Relaxed crystal structures

GdMnFe (Imma), relaxed in r2SCAN:
{"group": "Imma", "cell": {"a": 5.26, "b": 5.434, "c": 7.838}, "sites": [["Gd", "4e", 0, 0.25, 0.1241], ["Mn", "4b", 0, 0, 0.5], ["Fe", "4d", 0.25, 0.25, 0.75]]}

Gd2FeCoI (P63/mmc), relaxed in r2SCAN:
{"group": "P6_3/mmc", "cell": {"a": 4.079, "c": 17.164}, "sites": [["Gd", "4f", "1/3", "2/3", 0.1471], ["Fe", "2b", 0, 0, 0.25], ["Co", "2d", "1/3", "2/3", 0.75], ["I", "2a", 0, 0, 0]]}

GdCl3 (R-3c), relaxed in r2SCAN:
{"group": "R-3c", "cell": {"a": 6.63, "c": 18.539}, "sites": [["Gd", "6b", 0, 0, 0], ["Cl", "18e", 0.661, 0, 0.25]]}

GdScCl6 (R-3), relaxed in r2SCAN:
{"group": "R-3", "cell": {"a": 6.458, "c": 17.841}, "sites": [["Gd", "3a", 0, 0, 0], ["Sc", "3b", 0, 0, 0.5], ["Cl", "18f", 0.0179, 0.3487, 0.0864]]}

GdInCl6 (R-3), relaxed in r2SCAN:
{"group": "R-3", "cell": {"a": 6.454, "c": 17.929}, "sites": [["Gd", "3a", 0, 0, 0], ["In", "3b", 0, 0, 0.5], ["Cl", "18f", 0.01, 0.3464, 0.0857]]}

InCl3 (R-3c), no spin, relaxed in r2SCAN:
{"group": "R-3c", "cell": {"a": 6.302, "c": 17.285}, "sites": [["In", "6b", 0, 0, 0], ["Cl", "18e", 0.3354, 0, 0.25]]}

GdNiAs (P63/mmc), relaxed in r2SCAN:
{"group": "P6_3/mmc", "cell": {"a": 4.044, "c": 15.737}, "sites": [["Gd", "2a", 0, 0, 0], ["Gd", "2b", 0, 0, 0.25], ["Ni", "4f", "1/3", "2/3", 0.1298], ["As", "4f", "1/3", "2/3", 0.6222]]}
